Relaxed structures from a DFT study of an O dangling bond (backed by one Si) near the interface of SiO2 on Si(001) (model 4)

They can include metastable forms and reference structures, such as a clean host or a free molecule. Learned potentials proposed many of the starting structures, and made any amorphous part.

A periodic cell (H5O109Si165, net moment 1 μB), relaxed in r2SCAN:
279
Lattice="11.5491 0 0 0 11.5491 0 0.6552 -0.0234 34.7783" pbc="T T T"
Si 10.496 0.038 0.265
O 7.854 7.357 0.287
Si 6.184 11.164 0.41
O 9.967 1.541 0.58
Si 6.296 7.714 0.598
Si 1.316 0.02 0.833
Si 1.348 4.01 0.765
O 6.282 1.169 0.935
Si 10.493 4.239 0.929
O 5.648 6.278 1.021
Si 1.579 7.763 1.103
Si 10.729 7.764 1.113
O 9.716 10.803 1.462
O 5.97 3.75 1.725
Si 1.892 1.999 2.015
Si 9.854 2.31 2.047
Si 6.06 9.523 2.105
Si 6.016 2.172 2.191
Si 2.029 5.752 2.233
Si 1.984 9.746 2.24
Si 5.908 5.291 2.281
Si 9.998 5.955 2.373
Si 9.918 9.487 2.412
Si 3.932 1.894 3.343
Si 4.055 9.612 3.402
Si 7.966 1.95 3.482
Si 7.926 5.748 3.501
Si 0.128 1.964 3.555
Si 3.972 5.654 3.57
Si 7.892 9.526 3.582
Si 0.266 5.775 3.78
Si 0.239 9.662 3.791
Si 4.011 7.675 4.816
Si 4.033 11.54 4.783
Si 7.931 11.542 4.834
Si 3.969 3.724 4.883
Si 7.937 3.835 4.895
Si 7.846 7.627 4.932
Si 0.185 0.087 4.997
Si 0.183 3.809 5.012
Si 0.218 7.71 5.075
Si 5.965 0.009 6.168
Si 5.947 3.801 6.195
Si 5.906 7.664 6.237
Si 2.163 0 6.263
Si 9.788 -0.002 6.294
Si 2.12 3.775 6.327
Si 9.798 3.826 6.326
Si 2.181 7.683 6.326
Si 9.775 7.662 6.304
Si 5.962 1.901 7.588
Si 2.133 5.731 7.643
Si 5.92 5.725 7.577
Si 2.136 9.626 7.645
Si 5.937 9.621 7.557
Si 9.784 9.604 7.629
Si 2.135 1.878 7.683
Si 9.783 1.905 7.668
Si 9.793 5.751 7.66
Si 0.177 1.881 8.999
Si 4.07 1.908 9.003
Si 7.852 1.904 8.996
Si 0.188 5.734 8.98
Si 4.048 5.725 8.998
Si 7.84 5.743 8.957
Si 0.175 9.584 8.973
Si 4.064 9.616 8.998
Si 7.844 9.592 8.952
Si 7.856 3.845 10.339
Si 11.722 3.82 10.348
Si 4.048 7.658 10.337
Si 7.85 7.663 10.316
Si 11.729 7.652 10.335
Si 7.846 11.506 10.313
Si 11.696 11.504 10.34
Si 4.049 3.822 10.38
Si 4.05 11.54 10.358
Si 2.097 3.812 11.704
Si 5.975 3.841 11.745
Si 9.78 3.848 11.696
Si 2.113 7.627 11.685
Si 5.962 7.642 11.72
Si 9.783 7.649 11.67
Si 2.088 11.499 11.663
Si 5.972 11.531 11.721
Si 9.752 11.518 11.68
Si 2.057 1.866 13.017
Si 9.706 1.915 13.024
Si 2.108 9.565 13
Si 5.931 9.584 13.034
Si 9.778 9.578 13.007
Si 6.024 1.913 13.081
Si 2.106 5.72 13.093
Si 5.982 5.743 13.143
Si 9.783 5.76 13.093
Si 4.035 1.806 14.287
Si 11.626 1.888 14.329
Si 11.728 9.589 14.325
Si 4.004 9.504 14.387
Si 7.859 9.608 14.362
Si 4.031 5.691 14.474
Si 7.906 5.772 14.547
Si 11.713 5.767 14.452
Si 7.901 1.998 14.565
Si 3.982 3.659 15.684
Si 11.607 3.78 15.72
Si 4.06 11.45 15.663
Si 7.93 11.501 15.731
Si 11.7 11.512 15.659
Si 3.987 7.625 15.823
Si 11.708 7.744 15.771
Si 7.833 7.77 15.81
Si 8.008 3.94 16.084
Si 2.109 0.279 16.892
Si 2.015 3.359 16.859
Si 5.992 0.039 17.015
Si 9.778 8.13 17.079
Si 9.845 11.248 17.075
O 6.784 4.006 17.207
Si 5.914 7.602 17.17
Si 2.043 7.707 17.168
O 2.046 1.823 17.429
Si 5.436 3.11 17.426
Si 9.969 3.957 17.418
O 5.962 1.582 17.509
O 9.84 9.69 17.6
H 5.96 6.257 17.796
O 1.952 4.322 18.154
O 2.15 10.884 18.198
O 6.076 10.639 18.343
O 9.912 0.702 18.359
O 9.744 7.19 18.407
Si 1.855 5.875 18.586
O 4.61 3.291 18.807
Si 2.434 9.408 18.801
Si 5.592 9.172 18.871
Si 9.827 2.209 18.989
Si 10.357 5.786 18.972
O 4.002 9.252 19.166
O 0.391 6.014 19.276
O 3.134 6.099 19.526
O 8.395 2.36 19.731
O 10.999 2.458 20.087
O 1.622 9.423 20.198
O 6.331 8.787 20.26
H 10.144 9.606 20.325
Si 4.552 2.786 20.359
O 9.652 5.519 20.398
O 6.014 2.247 20.726
O 5.422 6.339 20.675
O 0.871 0.414 20.758
O 3.59 1.559 20.802
Si 3.949 5.706 20.856
Si 7.544 2.417 21.108
O 4.094 4.121 21.141
Si 6.315 7.537 21.306
Si 11.674 1.715 21.365
Si 1.357 10.533 21.367
O 7.819 7.036 21.506
Si 9.29 6.418 21.712
Si 10.324 9.244 21.735
O 7.716 3.828 21.881
O 10.348 7.621 21.892
O 3.073 6.339 22.035
O 8.006 1.263 22.141
O 0.996 2.787 22.213
O 2.719 10.924 22.153
Si 3.615 0.744 22.255
O 11.743 9.859 22.273
O 10.584 1.099 22.37
H 4.978 0.352 22.6
O 9.061 9.846 22.554
O 5.641 7.934 22.707
O 9.324 5.468 23.026
Si 9.241 1.369 23.205
Si 8.412 4.158 23.312
O 3.036 1.752 23.393
Si 1.9 2.894 23.581
Si 2.802 5.96 23.577
O 2.529 4.376 23.73
O 9.282 2.879 23.794
O 1.51 6.83 24.017
Si 8.675 10.239 24.078
Si 5.336 7.509 24.241
O 9.094 0.243 24.336
O 7.088 10.124 24.293
O 7.284 4.437 24.424
O 4.158 6.403 24.356
O 1.03 2.614 24.917
O 6.695 6.914 24.899
O 9.493 9.24 25.024
O 4.942 8.844 25.052
Si 0.869 7.05 25.481
Si 6.046 9.945 25.525
Si 7.168 5.537 25.6
O 11.126 6.083 25.688
O 11.911 8.567 25.774
O 5.245 11.304 25.84
O 5.336 2.334 25.895
H 5.527 3.213 26.245
O 8.593 5.65 26.326
Si 10.432 9.024 26.314
Si 0.894 2.262 26.492
O 2.061 6.596 26.471
O 11.218 1.24 26.698
O 6.052 5.059 26.68
Si 5.525 1.026 26.814
O 6.918 9.39 26.774
Si 9.993 6.221 26.856
O 2.243 1.539 26.993
O 9.849 7.796 27.203
O 10.431 10.351 27.185
O 7 0.828 27.414
O 0.663 3.578 27.404
Si 10.631 0.252 27.841
Si 2.542 6.579 28.008
O 2.674 10.672 27.97
O 4.51 1.021 28.096
Si 5.649 5.806 28.085
O 4.056 6.043 28.104
Si 2.934 0.717 28.192
O 10.498 5.41 28.156
O 6.488 7.178 28.167
Si 6.391 8.803 28.196
O 4.81 9.148 28.173
O 9.325 0.915 28.446
Si 11.841 4.614 28.588
O 2.424 8.086 28.569
Si 3.338 9.406 28.723
Si 7.77 1.097 28.819
O 1.545 5.614 28.832
O 11.648 0.033 29.069
O 7.546 2.685 29.134
O 6.063 4.859 29.298
O 7.183 9.452 29.399
O 2.334 1.148 29.656
O 7.31 0.22 30.04
O 11.546 3.907 29.999
Si 6.722 3.637 30.112
Si 0.96 0.54 30.317
O 3.466 9.748 30.287
O 5.492 2.859 30.841
Si 7.187 10.254 30.871
O 11.696 1.618 31.2
O 7.695 4.223 31.273
O 1.292 10.849 31.298
Si 11.622 3.207 31.439
O 6.878 8.617 31.616
Si 2.564 9.91 31.601
O 8.639 10.522 31.677
O 5.923 10.876 31.755
O 2.063 8.467 32.145
O 1.363 3.607 32.307
O 4.489 7.437 32.269
Si 5.034 2.851 32.386
O 10.387 3.651 32.381
O 3.849 3.9 32.647
Si 6.092 7.639 32.566
O 6.698 6.128 32.708
O 3.515 10.554 32.726
O 4.583 1.385 32.837
Si 7.252 4.619 32.783
O 2.296 5.967 32.89
Si 3.017 7.413 32.922
Si 4.917 11.345 32.865
Si 9.217 10.316 33.141
Si 2.438 4.385 33.196
O 9.656 8.759 33.223
O 6.221 3.476 33.294
O 10.281 6.19 33.31
Si 10.037 4.6 33.645
O 10.588 11.125 33.587
O 8.444 4.481 33.868
O 6.161 8.233 34.097
Si 9.878 7.507 34.182
O 8.114 10.752 34.272
H 2.749 0.019 34.374
O 5.453 11.052 34.373
O 3.075 7.836 34.489

A periodic cell (H5O109Si165, charge -1), relaxed in HSE06:
279
Lattice="11.5491 0 0 0 11.5491 0 0.6552 -0.0234 34.7783" pbc="T T T"
Si 10.497 0.031 0.292
O 7.864 7.348 0.32
Si 6.177 11.158 0.429
O 9.959 1.527 0.604
Si 6.309 7.702 0.634
Si 1.322 4.01 0.797
Si 1.314 0.018 0.864
O 6.243 1.157 0.962
Si 10.477 4.226 0.96
O 5.655 6.274 1.05
Si 1.562 7.764 1.144
Si 10.722 7.754 1.164
O 9.727 10.784 1.478
O 5.962 3.745 1.745
Si 1.883 2.001 2.037
Si 9.849 2.295 2.071
Si 6.052 9.519 2.124
Si 5.999 2.17 2.217
Si 5.902 5.283 2.309
Si 2.012 5.75 2.258
Si 1.968 9.746 2.274
Si 9.988 5.936 2.4
Si 9.921 9.482 2.447
Si 3.922 1.899 3.362
Si 4.044 9.613 3.422
Si 7.954 1.95 3.494
Si 7.913 5.742 3.521
Si 0.121 1.961 3.572
Si 3.963 5.65 3.583
Si 7.884 9.53 3.599
Si 0.253 5.774 3.802
Si 0.228 9.665 3.824
Si 4.001 7.674 4.826
Si 4.024 11.544 4.796
Si 7.925 11.542 4.849
Si 3.954 3.728 4.899
Si 7.933 3.831 4.911
Si 7.842 7.625 4.942
Si 0.185 0.089 5.02
Si 0.176 3.804 5.026
Si 0.218 7.705 5.094
Si 5.958 0.014 6.178
Si 5.939 3.804 6.2
Si 5.896 7.665 6.241
Si 2.16 0.009 6.28
Si 9.781 0.004 6.306
Si 2.11 3.774 6.339
Si 9.791 3.826 6.335
Si 2.175 7.686 6.339
Si 9.77 7.664 6.311
Si 5.957 1.907 7.593
Si 2.132 5.731 7.65
Si 5.915 5.727 7.579
Si 5.93 9.623 7.559
Si 9.779 9.602 7.632
Si 2.134 1.883 7.697
Si 9.777 1.906 7.677
Si 9.789 5.752 7.663
Si 2.137 9.63 7.655
Si 0.172 1.887 9.004
Si 4.068 1.916 9.011
Si 7.846 1.911 9.001
Si 0.184 5.74 8.981
Si 4.045 5.726 9.001
Si 7.835 5.747 8.955
Si 0.17 9.59 8.975
Si 4.061 9.623 9.005
Si 7.838 9.596 8.95
Si 11.72 3.826 10.347
Si 7.851 3.852 10.337
Si 4.048 7.66 10.337
Si 7.845 7.665 10.312
Si 11.728 7.655 10.333
Si 7.84 11.507 10.309
Si 11.692 11.508 10.339
Si 4.053 0 10.361
Si 4.053 3.829 10.385
Si 2.095 3.818 11.7
Si 5.977 3.849 11.745
Si 9.777 3.857 11.689
Si 2.111 7.632 11.68
Si 5.959 7.647 11.716
Si 9.778 7.656 11.662
Si 2.086 11.507 11.656
Si 5.972 11.538 11.719
Si 9.745 11.524 11.672
Si 2.056 1.872 13.009
Si 9.704 1.921 13.01
Si 2.108 9.572 12.989
Si 5.929 9.589 13.026
Si 9.776 9.583 12.996
Si 6.029 1.92 13.075
Si 2.105 5.725 13.086
Si 5.984 5.75 13.138
Si 9.782 5.767 13.083
Si 4.038 1.808 14.266
Si 11.62 1.895 14.31
Si 7.856 9.617 14.342
Si 11.727 9.599 14.305
Si 11.71 5.774 14.439
Si 4.001 9.511 14.371
Si 4.032 5.695 14.461
Si 7.907 5.782 14.537
Si 7.904 2.005 14.552
Si 4.057 11.457 15.647
Si 11.697 11.521 15.64
Si 3.977 3.658 15.662
Si 11.604 3.784 15.702
Si 7.933 11.506 15.714
Si 3.987 7.631 15.802
Si 7.837 7.784 15.789
Si 11.709 7.756 15.75
Si 8.005 3.944 16.062
Si 2.013 3.362 16.828
Si 2.104 0.288 16.861
Si 5.993 0.045 16.983
Si 5.917 7.615 17.14
Si 2.045 7.714 17.145
Si 9.78 8.145 17.051
Si 9.845 11.253 17.051
O 6.778 4.011 17.18
O 2.041 1.83 17.404
Si 5.436 3.109 17.395
Si 9.962 3.956 17.397
O 5.968 1.586 17.477
O 9.845 9.698 17.587
H 5.968 6.276 17.777
O 1.966 4.334 18.117
O 2.136 10.889 18.166
O 9.91 0.71 18.336
O 6.076 10.648 18.316
O 9.746 7.192 18.37
Si 1.85 5.879 18.555
O 4.623 3.279 18.787
Si 5.588 9.186 18.837
Si 2.434 9.421 18.767
Si 10.353 5.79 18.931
Si 9.831 2.209 18.971
O 4.001 9.271 19.13
O 0.385 6.007 19.239
O 3.114 6.102 19.517
O 8.407 2.357 19.731
O 11.002 2.449 20.076
O 6.313 8.795 20.235
O 1.634 9.439 20.173
Si 4.562 2.786 20.335
H 10.129 9.635 20.327
O 9.648 5.537 20.363
O 6.017 2.244 20.717
O 5.405 6.351 20.66
O 0.881 0.42 20.766
O 3.598 1.567 20.796
Si 3.939 5.705 20.831
Si 7.546 2.416 21.093
O 4.105 4.123 21.112
Si 6.304 7.547 21.276
Si 1.371 10.533 21.348
Si 11.67 1.715 21.357
O 7.808 7.044 21.469
Si 9.28 6.43 21.671
Si 10.33 9.254 21.729
O 7.709 3.825 21.868
O 10.333 7.632 21.868
O 3.064 6.319 22.021
O 8.001 1.27 22.137
O 2.732 10.924 22.136
Si 3.618 0.748 22.24
O 0.982 2.784 22.221
O 11.76 9.85 22.252
O 10.576 1.097 22.356
H 4.981 0.365 22.596
O 9.088 9.853 22.577
O 5.646 7.938 22.687
O 9.315 5.479 22.985
Si 9.24 1.378 23.189
Si 8.418 4.165 23.285
O 3.027 1.746 23.381
Si 1.897 2.888 23.577
Si 2.803 5.948 23.562
O 2.533 4.366 23.726
O 9.293 2.892 23.764
O 1.511 6.812 24.01
Si 8.695 10.255 24.092
Si 5.339 7.51 24.214
O 9.091 0.266 24.331
O 4.157 6.41 24.331
O 7.114 10.119 24.316
O 7.31 4.439 24.416
O 1.044 2.61 24.924
O 6.691 6.905 24.873
O 4.958 8.841 25.034
O 9.52 9.28 25.052
Si 0.875 7.037 25.472
Si 6.056 9.934 25.531
Si 7.174 5.541 25.584
O 11.126 6.082 25.681
O 11.929 8.555 25.766
O 5.257 11.294 25.838
O 5.338 2.32 25.895
H 5.538 3.197 26.237
O 8.591 5.674 26.322
Si 10.465 9.026 26.326
Si 0.895 2.253 26.495
O 2.062 6.577 26.462
O 11.218 1.232 26.695
O 6.056 5.057 26.655
Si 5.522 1.014 26.815
O 6.904 9.378 26.792
Si 9.999 6.222 26.851
O 2.233 1.524 27.006
O 9.876 7.796 27.203
O 10.492 10.336 27.218
O 6.987 0.825 27.43
O 0.656 3.565 27.407
Si 10.641 0.252 27.848
Si 2.544 6.557 27.997
O 2.668 10.656 27.977
O 4.5 1.006 28.085
O 10.498 5.401 28.143
Si 5.646 5.786 28.067
O 4.052 6.008 28.089
Si 2.928 0.699 28.198
O 6.465 7.165 28.16
Si 6.381 8.787 28.212
O 4.805 9.144 28.194
O 9.316 0.901 28.416
Si 11.837 4.603 28.587
O 2.431 8.064 28.55
Si 3.329 9.389 28.732
Si 7.771 1.071 28.83
O 1.541 5.602 28.819
O 11.643 0.073 29.089
O 7.542 2.649 29.17
O 6.076 4.831 29.26
O 7.181 9.406 29.42
O 2.347 1.131 29.664
O 7.344 0.169 30.037
O 11.543 3.906 29.999
Si 6.717 3.63 30.116
Si 0.97 0.549 30.336
O 3.433 9.718 30.293
O 5.467 2.897 30.849
Si 7.194 10.215 30.893
O 11.733 1.639 31.22
O 7.695 4.234 31.256
O 1.284 10.844 31.301
Si 11.648 3.229 31.451
O 6.878 8.601 31.639
Si 2.553 9.905 31.616
O 8.631 10.499 31.714
O 5.908 10.854 31.726
O 2.062 8.469 32.176
O 1.4 3.642 32.283
O 4.488 7.46 32.309
Si 5.044 2.852 32.405
O 10.422 3.674 32.394
Si 6.095 7.629 32.595
O 3.863 3.879 32.737
O 6.679 6.111 32.698
O 3.51 10.574 32.716
O 4.616 1.375 32.821
Si 7.264 4.617 32.774
O 2.328 5.967 32.917
Si 4.928 11.335 32.854
Si 3.018 7.422 32.965
Si 2.443 4.387 33.239
Si 9.219 10.31 33.179
O 6.256 3.458 33.282
O 10.299 6.197 33.344
O 9.659 8.757 33.268
O 10.59 11.121 33.61
Si 10.054 4.607 33.668
O 8.459 4.487 33.846
O 6.187 8.211 34.12
Si 9.892 7.506 34.227
O 8.119 10.763 34.302
H 2.755 0.007 34.408
O 5.471 11.032 34.351
O 3.052 7.847 34.523

A periodic cell (H5O109Si165, net moment 1 μB), relaxed in HSE06:
279
Lattice="11.5491 0 0 0 11.5491 0 0.6552 -0.0234 34.7783" pbc="T T T"
Si 10.501 0.037 0.294
O 7.87 7.354 0.329
Si 6.177 11.163 0.422
O 9.98 1.539 0.611
Si 6.313 7.706 0.633
Si 1.333 4.011 0.789
Si 1.318 0.013 0.865
O 6.252 1.159 0.967
Si 10.484 4.237 0.955
O 5.66 6.279 1.062
Si 1.571 7.765 1.146
Si 10.728 7.761 1.159
O 9.732 10.802 1.494
O 5.966 3.746 1.759
Si 1.888 2.001 2.034
Si 9.855 2.308 2.073
Si 6.055 9.525 2.121
Si 6.006 2.169 2.216
Si 5.906 5.285 2.313
Si 2.02 5.747 2.257
Si 1.976 9.747 2.281
Si 9.991 5.949 2.402
Si 9.918 9.49 2.446
Si 3.923 1.896 3.364
Si 4.053 9.612 3.424
Si 7.961 1.95 3.498
Si 7.922 5.744 3.529
Si 0.128 1.963 3.575
Si 3.964 5.65 3.589
Si 7.885 9.532 3.601
Si 0.261 5.769 3.802
Si 0.235 9.661 3.825
Si 4.005 7.673 4.828
Si 4.028 11.541 4.798
Si 7.926 -0.004 4.851
Si 3.961 3.723 4.9
Si 7.933 3.831 4.913
Si 7.839 7.629 4.946
Si 0.18 0.092 5.019
Si 0.18 3.806 5.031
Si 0.211 7.704 5.095
Si 5.96 0.012 6.179
Si 5.942 3.8 6.205
Si 5.898 7.664 6.246
Si 2.161 0 6.275
Si 9.781 0 6.308
Si 2.115 3.774 6.342
Si 9.794 3.823 6.338
Si 2.177 7.682 6.336
Si 9.767 7.661 6.315
Si 5.956 1.903 7.595
Si 2.128 5.73 7.649
Si 5.914 5.725 7.58
Si 5.93 9.622 7.561
Si 9.778 9.603 7.635
Si 2.131 1.877 7.692
Si 9.778 1.905 7.678
Si 9.787 5.75 7.665
Si 2.13 9.626 7.651
Si 0.173 1.881 9.002
Si 4.067 1.909 9.006
Si 7.845 1.905 8.999
Si 0.183 5.735 8.98
Si 4.045 5.725 8.999
Si 7.833 5.742 8.956
Si 0.17 9.583 8.973
Si 4.059 9.616 8.999
Si 7.837 9.591 8.951
Si 7.85 3.847 10.335
Si 11.718 3.821 10.344
Si 4.043 7.658 10.334
Si 7.844 7.662 10.311
Si 11.725 7.652 10.331
Si 7.84 11.505 10.308
Si 11.691 11.504 10.336
Si 4.045 -0.007 10.354
Si 4.045 3.823 10.378
Si 2.092 3.814 11.697
Si 5.97 3.843 11.738
Si 9.775 3.851 11.686
Si 2.108 7.626 11.677
Si 5.957 7.641 11.712
Si 9.778 7.648 11.659
Si 2.083 11.501 11.653
Si 5.968 11.532 11.712
Si 9.746 11.518 11.67
Si 2.05 1.867 13.004
Si 9.698 1.917 13.006
Si 2.106 9.566 12.985
Si 5.925 9.584 13.02
Si 9.775 9.578 12.989
Si 6.021 1.913 13.066
Si 2.102 5.721 13.083
Si 5.979 5.744 13.133
Si 9.779 5.761 13.079
Si 4.03 1.805 14.263
Si 11.616 1.892 14.308
Si 7.856 9.609 14.335
Si 11.725 9.592 14.303
Si 11.707 5.769 14.437
Si 3.999 9.503 14.369
Si 7.897 1.999 14.547
Si 4.027 5.692 14.459
Si 7.905 5.774 14.531
Si 4.055 11.452 15.639
Si 11.691 11.516 15.631
Si 3.973 3.655 15.657
Si 11.593 3.781 15.7
Si 11.71 7.75 15.748
Si 7.93 11.499 15.703
Si 3.984 7.626 15.804
Si 7.83 7.776 15.782
Si 8.001 3.939 16.064
Si 2.006 3.36 16.824
Si 2.099 0.283 16.858
Si 5.992 0.04 16.98
Si 9.777 8.137 17.045
Si 9.841 11.249 17.049
Si 5.915 7.612 17.143
Si 2.042 7.71 17.149
O 6.768 4.011 17.172
O 2.035 1.826 17.389
Si 5.43 3.104 17.396
Si 9.958 3.95 17.402
O 5.972 1.585 17.456
O 9.839 9.692 17.571
H 5.972 6.268 17.768
O 1.956 4.332 18.109
O 2.129 10.884 18.156
O 9.905 0.706 18.327
O 6.079 10.644 18.307
O 9.74 7.184 18.359
Si 1.847 5.875 18.559
O 4.609 3.262 18.778
Si 5.588 9.185 18.841
Si 2.43 9.42 18.77
Si 10.347 5.787 18.935
Si 9.833 2.202 18.978
O 4 9.273 19.115
O 0.38 6.006 19.233
O 3.113 6.095 19.512
O 8.412 2.354 19.734
O 11.015 2.442 20.065
O 6.312 8.799 20.235
O 1.634 9.438 20.174
Si 4.56 2.78 20.335
H 10.129 9.636 20.33
O 9.641 5.534 20.361
O 6.021 2.242 20.696
O 5.401 6.359 20.652
O 0.883 0.415 20.767
O 3.599 1.563 20.799
Si 3.94 5.705 20.833
Si 7.544 2.414 21.096
O 4.112 4.124 21.104
Si 6.302 7.549 21.28
Si 11.672 1.712 21.358
Si 1.371 10.53 21.355
O 7.806 7.045 21.462
Si 9.276 6.429 21.674
Si 10.328 9.251 21.732
O 7.703 3.824 21.867
O 10.333 7.628 21.86
O 3.062 6.318 22.018
O 7.993 1.266 22.137
O 2.735 10.918 22.137
Si 3.619 0.744 22.246
O 0.981 2.78 22.221
O 10.566 1.096 22.342
O 11.76 9.845 22.254
H 4.983 0.359 22.599
O 9.085 9.847 22.579
O 5.645 7.94 22.688
O 9.31 5.477 22.983
Si 9.236 1.376 23.188
Si 8.413 4.163 23.287
O 3.025 1.742 23.382
Si 1.898 2.887 23.579
Si 2.802 5.948 23.563
O 2.536 4.365 23.719
O 9.291 2.89 23.759
O 1.51 6.81 24.011
Si 8.696 10.253 24.096
Si 5.339 7.511 24.218
O 9.094 0.264 24.329
O 4.157 6.412 24.328
O 7.114 10.12 24.319
O 7.306 4.438 24.417
O 1.046 2.613 24.926
O 6.691 6.904 24.874
O 4.959 8.843 25.038
O 9.523 9.28 25.055
Si 0.876 7.036 25.474
Si 6.057 9.937 25.535
Si 7.173 5.541 25.587
O 11.127 6.08 25.684
O 11.931 8.554 25.768
O 5.259 11.297 25.842
O 5.325 2.324 25.893
H 5.525 3.202 26.233
O 8.591 5.673 26.321
Si 10.467 9.025 26.329
Si 0.896 2.253 26.497
O 2.064 6.577 26.463
O 11.222 1.229 26.691
O 6.055 5.059 26.659
Si 5.52 1.021 26.815
O 6.903 9.383 26.797
Si 9.998 6.222 26.851
O 2.234 1.526 27.01
O 9.876 7.795 27.204
O 10.496 10.333 27.223
O 6.988 0.847 27.428
O 0.655 3.562 27.412
Si 10.645 0.252 27.845
Si 2.544 6.558 27.998
O 2.666 10.659 27.986
O 4.502 1.007 28.089
O 10.495 5.401 28.145
Si 5.646 5.789 28.07
O 4.052 6.009 28.097
Si 2.93 0.702 28.201
O 6.466 7.167 28.167
Si 6.379 8.788 28.215
O 4.804 9.145 28.199
O 9.32 0.901 28.415
Si 11.836 4.606 28.586
O 2.43 8.064 28.556
Si 3.327 9.389 28.734
Si 7.777 1.081 28.824
O 1.54 5.603 28.821
O 11.644 0.08 29.09
O 7.562 2.659 29.18
O 6.076 4.833 29.265
O 7.174 9.407 29.429
O 2.35 1.135 29.669
O 7.346 0.176 30.03
O 11.541 3.913 30.003
Si 6.727 3.637 30.117
Si 0.972 0.554 30.335
O 3.434 9.715 30.299
O 5.483 2.892 30.855
Si 7.195 10.233 30.887
O 11.736 1.643 31.227
O 7.695 4.248 31.265
O 1.283 10.851 31.306
Si 11.643 3.232 31.448
Si 2.553 9.915 31.617
O 6.884 8.622 31.657
O 8.634 10.515 31.714
O 5.915 10.876 31.73
O 2.064 8.483 32.195
O 1.383 3.654 32.298
O 4.493 7.465 32.317
Si 5.048 2.862 32.404
O 10.414 3.672 32.397
Si 6.098 7.643 32.6
O 3.86 3.89 32.715
O 6.69 6.13 32.717
O 3.511 10.59 32.716
O 4.617 1.39 32.839
Si 7.262 4.63 32.779
O 2.326 5.98 32.934
Si 4.928 11.35 32.852
Si 3.023 7.433 32.968
Si 2.446 4.397 33.225
Si 9.219 10.319 33.174
O 6.247 3.48 33.293
O 10.303 6.203 33.349
O 9.661 8.766 33.27
O 10.591 11.127 33.619
Si 10.05 4.612 33.66
O 8.457 4.496 33.857
O 6.183 8.221 34.133
Si 9.889 7.513 34.221
O 8.125 10.765 34.308
H 2.767 -0.024 34.415
O 5.47 11.042 34.353
O 3.064 7.852 34.534
